Relaxed surfaces of Al5Ge (Cmmm)

Miller indices refer to the conventional cell with roughly a = 4.0 Å, b = 12.3 Å, c = 4.1 Å. A slab's termination, or an adsorbate's site, needn't be the most stable one. Unless it was free, the lattice is the bulk crystal's, which may come from another functional.

A (010) slab (15 Al and 3 Ge atoms), relaxed in r2SCAN with the first 6 atoms held:
18
Lattice="3.9977 0 0 0 4.0269 0 0 0 30.0331" pbc="T T F"
Al 1.999 0 13.013
Al 0 2.013 13.016
Al 0 0 14.973
Al 1.999 2.013 14.97
Al 1.999 0 17.02
Ge 0 2.013 17.02
Al 0 0 6.934
Al 1.999 2.013 6.934
Al 1.999 0 8.911
Al 0 2.013 8.922
Al 0 0 10.975
Ge 1.999 2.013 10.986
Al 1.999 2.013 19.036
Al 0 0 19.087
Al 1.999 0 21.035
Al 0 2.013 21.031
Ge 1.999 2.013 23.048
Al 0 0 23.072

A (010) slab (30 Al and 6 Ge atoms), relaxed in r2SCAN:
36
Lattice="5.6743 0 0 0.0412 5.6741 0 0 0 32.08" pbc="T T F"
Ge 2.865 5.65 7.24
Al 5.71 5.652 7.178
Al 1.418 1.448 9.035
Al 4.253 1.454 9.019
Al 1.45 4.187 9.018
Al 4.285 4.189 9.038
Al 2.85 2.821 11.018
Al 0.041 5.661 10.971
Al 2.868 5.66 11.007
Al 5.689 2.826 11.074
Ge 1.433 1.407 13.058
Al 4.262 1.406 13.051
Al 1.444 4.258 13.054
Ge 4.273 4.265 13.066
Al 2.834 0.008 15.081
Al 5.67 0.004 15.078
Al 0.023 2.828 15.057
Al 2.859 2.833 15.059
Al 1.427 1.428 17.023
Al 4.265 1.422 17.021
Al 4.29 4.248 16.999
Al 1.453 4.252 17.002
Al 2.862 2.849 19.029
Ge 5.691 2.849 19.022
Al 0.047 5.671 19.026
Ge 2.892 5.665 19.014
Al 1.434 1.43 21.006
Al 4.274 1.434 21.062
Al 1.45 4.268 21.109
Al 4.297 4.27 21.073
Al 2.839 0.067 23.042
Al 0.031 2.808 23.045
Al 5.674 0.069 23.062
Al 2.871 2.801 23.061
Ge 4.3 4.28 24.84
Al 1.455 4.278 24.902

A (131) slab (25 Al and 5 Ge atoms), relaxed in r2SCAN:
30
Lattice="5.6743 0 0 -1.4495 7.3995 0 0 0 23.24" pbc="T T F"
Ge -0.008 1.513 6.939
Al 4.249 4.061 6.946
Al 0.006 6.469 6.938
Al 2.808 6.491 6.949
Al 2.835 1.589 6.981
Al 1.426 4.059 6.959
Al 1.416 2.458 9.293
Al 4.265 2.46 9.291
Al 0.004 4.874 9.275
Al 2.839 4.872 9.272
Ge 1.418 7.333 9.319
Al -1.431 7.38 9.267
Al 1.421 0.863 11.636
Al 4.27 0.862 11.631
Al -0.004 3.275 11.609
Al 2.845 3.273 11.604
Al 1.408 5.768 11.62
Ge 4.245 5.768 11.62
Al 0.001 1.676 13.949
Al 2.85 1.678 13.947
Ge 1.399 4.203 13.921
Al 4.247 4.156 13.973
Al -0.022 6.664 13.968
Al 2.812 6.662 13.965
Al 0.017 0.075 16.294
Al 2.84 0.077 16.281
Al 1.431 2.547 16.259
Ge 4.274 2.623 16.301
Al 0.009 5.044 16.29
Al 2.811 5.067 16.301

A (151) slab (60 Al and 12 Ge atoms), relaxed in r2SCAN:
72
Lattice="5.6743 0 0 2.7341 18.6493 0 0 0 24.9705" pbc="T T F"
Al 0.019 0.062 7.126
Ge 2.841 0.111 7.133
Al 5.619 11.742 7.583
Al 2.802 11.784 7.603
Al 1.409 2.445 7.665
Al 4.273 2.419 7.669
Al 7.009 14.084 8.141
Al 2.847 4.738 8.202
Al 5.653 4.776 8.223
Al 4.234 14.092 8.165
Ge 2.767 16.402 8.63
Al 5.61 16.515 8.713
Ge 1.392 7.102 8.78
Al 4.214 7.123 8.837
Al 5.644 9.516 9.281
Al 2.812 9.552 9.277
Al 1.445 0.28 9.507
Al 4.274 0.265 9.529
Al 4.23 11.921 10.004
Al 7.038 11.915 9.996
Al 2.852 2.621 10.113
Al 5.683 2.605 10.091
Al 2.762 14.361 10.605
Ge 5.614 14.383 10.648
Al 1.403 5.007 10.707
Ge 4.243 4.955 10.779
Al 4.176 16.758 11.234
Al 2.809 7.391 11.281
Al 5.66 7.405 11.264
Al 7.027 16.75 11.258
Al 4.222 9.748 11.757
Al 7.08 9.756 11.759
Al 2.848 0.438 11.895
Al 5.705 0.439 11.917
Ge 2.804 12.176 12.411
Al 5.633 12.18 12.415
Al 4.266 2.845 12.556
Ge 1.421 2.85 12.559
Al 4.194 14.587 13.053
Al 7.051 14.588 13.075
Al 2.819 5.27 13.212
Al 5.677 5.278 13.214
Al 1.416 7.635 13.689
Al 4.24 7.621 13.707
Al 2.783 16.918 13.736
Al 5.607 16.926 13.712
Ge 5.657 10.071 14.191
Ge 4.285 0.643 14.323
Al 2.822 10.019 14.264
Al 1.463 0.665 14.366
Al 4.216 12.421 14.88
Al 7.047 12.405 14.857
Al 2.861 3.111 14.974
Al 5.669 3.105 14.966
Al 5.626 14.761 15.442
Al 2.779 14.746 15.464
Al 1.413 5.474 15.694
Al 4.256 5.51 15.689
Al 5.685 7.903 16.134
Ge 2.833 7.924 16.191
Al 7.023 17.161 16.258
Ge 4.192 17.273 16.34
Al 4.246 10.25 16.747
Al 2.89 0.942 16.829
Al 5.666 0.934 16.805
Al 7.052 10.288 16.768
Al 2.816 12.581 17.306
Al 5.626 12.607 17.301
Al 1.423 3.242 17.368
Al 4.28 3.284 17.388
Ge 7.058 14.915 17.837
Al 4.206 14.963 17.844

A (001) slab (20 Al and 4 Ge atoms), relaxed in r2SCAN with the first 12 atoms held:
24
Lattice="3.9977 0 0 -1.9989 6.0533 0 0 0 28.0141" pbc="T T F"
Ge 1.999 0 10.987
Al 0 2.049 10.987
Al 1.999 4.004 10.987
Al 0 0 13
Al 1.999 2.047 13
Al 0 4.006 13
Ge 1.999 0 15.014
Al 0 2.049 15.014
Al 1.999 4.004 15.014
Al 0 0 17.027
Al 1.999 2.047 17.027
Al 0 4.006 17.027
Ge 1.999 0 7.01
Al 0.002 2.046 6.972
Al 1.997 4.007 6.972
Al 0 0 8.966
Al 1.997 2.043 8.986
Al 0.002 4.011 8.986
Ge 1.999 0 18.971
Al 0.003 2.06 19.052
Al 1.996 3.993 19.052
Al 0 0 21.059
Al 1.998 2.019 21.068
Al 0.001 4.035 21.068

A (111) slab (50 Al and 10 Ge atoms), relaxed in r2SCAN:
60
Lattice="5.6743 0 0 2.8165 12.4346 0 0 0 27.7312" pbc="T T F"
Ge 5.676 12.404 7.167
Al 2.834 12.38 7.291
Al 2.878 3.999 7.944
Al 5.697 4.016 7.943
Al 7.118 10.13 7.963
Al 4.28 10.169 7.981
Al 1.446 1.775 8.75
Al 4.284 1.773 8.765
Al 2.891 7.957 8.797
Al 5.686 7.97 8.769
Ge 1.454 5.775 9.538
Al 4.292 5.701 9.602
Al 5.707 11.862 9.792
Ge 2.861 11.809 9.954
Al 2.859 3.333 10.638
Al 5.715 3.316 10.642
Al 4.294 9.506 10.683
Al 7.118 9.501 10.672
Al 1.472 1.081 11.531
Al 4.279 1.1 11.538
Al 2.866 7.258 11.553
Al 5.715 7.264 11.554
Al 1.456 4.962 12.418
Ge 4.301 4.974 12.377
Al 2.861 11.133 12.573
Ge 5.702 11.102 12.559
Al 2.884 2.61 13.411
Al 5.72 2.6 13.413
Al 4.283 8.816 13.407
Al 7.136 8.819 13.416
Al 1.464 0.371 14.32
Al 4.303 0.381 14.318
Al 2.882 6.599 14.324
Al 5.704 6.597 14.315
Ge 1.463 4.313 15.172
Al 4.304 4.282 15.159
Al 5.709 10.453 15.313
Ge 2.864 10.441 15.354
Al 2.877 1.9 16.2
Al 5.744 1.881 16.194
Al 4.299 8.157 16.178
Al 7.125 8.152 16.177
Al 2.871 5.91 17.049
Al 5.721 5.914 17.059
Al 4.306 12.083 17.093
Al 7.124 12.099 17.089
Ge 4.304 3.606 17.777
Al 1.458 3.553 17.939
Al 2.873 9.714 18.13
Ge 5.711 9.64 18.193
Al 4.274 7.459 18.934
Al 2.902 1.206 18.982
Al 5.739 1.207 18.966
Al 7.153 7.445 18.962
Al 2.885 5.246 19.75
Al 5.721 5.285 19.768
Al 4.287 11.416 19.788
Al 7.142 11.399 19.788
Al 4.331 3.035 20.44
Ge 1.489 3.011 20.564

A (101) slab (40 Al and 8 Ge atoms), relaxed in r2SCAN:
48
Lattice="5.6743 0 0 0 12.1066 0 0 0 23.8498" pbc="T T F"
Al 1.422 2.014 6.989
Al 4.291 2.016 6.998
Al 1.422 10.093 6.989
Al 4.291 10.091 6.998
Ge 4.268 6.053 7.141
Al 1.442 6.053 7.235
Ge 2.861 0 8.219
Al 0.02 0 8.29
Al 0.017 3.997 8.328
Al 2.855 3.98 8.316
Al 0.017 8.11 8.328
Al 2.855 8.126 8.316
Al 4.278 2.043 9.793
Al 1.441 2.05 9.791
Al 4.268 6.053 9.831
Al 1.441 10.056 9.791
Al 4.278 10.064 9.793
Ge 1.435 6.053 9.981
Ge 0.03 0 11.084
Al 2.854 0 11.107
Al 0.009 4.001 11.19
Al 2.869 4.001 11.195
Al 0.009 8.105 11.19
Al 2.869 8.106 11.195
Al 1.439 2.053 12.655
Al 4.299 2.052 12.659
Al 1.454 6.053 12.743
Al 1.439 10.054 12.655
Al 4.299 10.055 12.659
Ge 4.278 6.053 12.765
Ge 2.872 0 13.868
Al 0.039 0 14.018
Al 0.029 4.011 14.056
Al 2.866 4.003 14.058
Al 0.029 8.096 14.056
Al 2.866 8.104 14.058
Al 1.452 2.073 15.534
Al 4.29 2.056 15.522
Al 1.452 10.034 15.534
Al 4.29 10.05 15.522
Ge 1.446 6.053 15.631
Al 4.287 6.053 15.559
Al 2.865 0 16.615
Ge 0.039 0 16.709
Al 0.016 4.038 16.851
Al 2.885 4.039 16.861
Al 0.016 8.069 16.851
Al 2.885 8.067 16.861
